Relaxed structures from a DFT study of rutile TiO2; (101) film clamped to the lattice of RuO2

They can include metastable forms, forms that only their symmetry keeps from distorting, and reference structures, such as a clean host or a free molecule. Many lattices were held, and may come from another functional. Learned potentials proposed many of the starting structures, and made any amorphous part.

A crystal, started in the rutile structure (TiO2), relaxed in PBEsol while clamped as a (101) film:
{"group": "P2_1/c", "cell": {"a": 2.951, "b": 4.466, "c": 5.433, "beta": 121.87}, "sites": [["O", "4e", 0.1848, 0.7052, 0.1873], ["Ti", "2d", 0.5, 0, 0.5]]}

A crystal, started in the rutile structure (TiO2), relaxed in LDA while clamped as a (101) film:
{"group": "P2_1/c", "cell": {"a": 2.93, "b": 4.43, "c": 5.394, "beta": 121.91}, "sites": [["O", "4e", 0.184, 0.7066, 0.1865], ["Ti", "2d", 0.5, 0, 0.5]]}
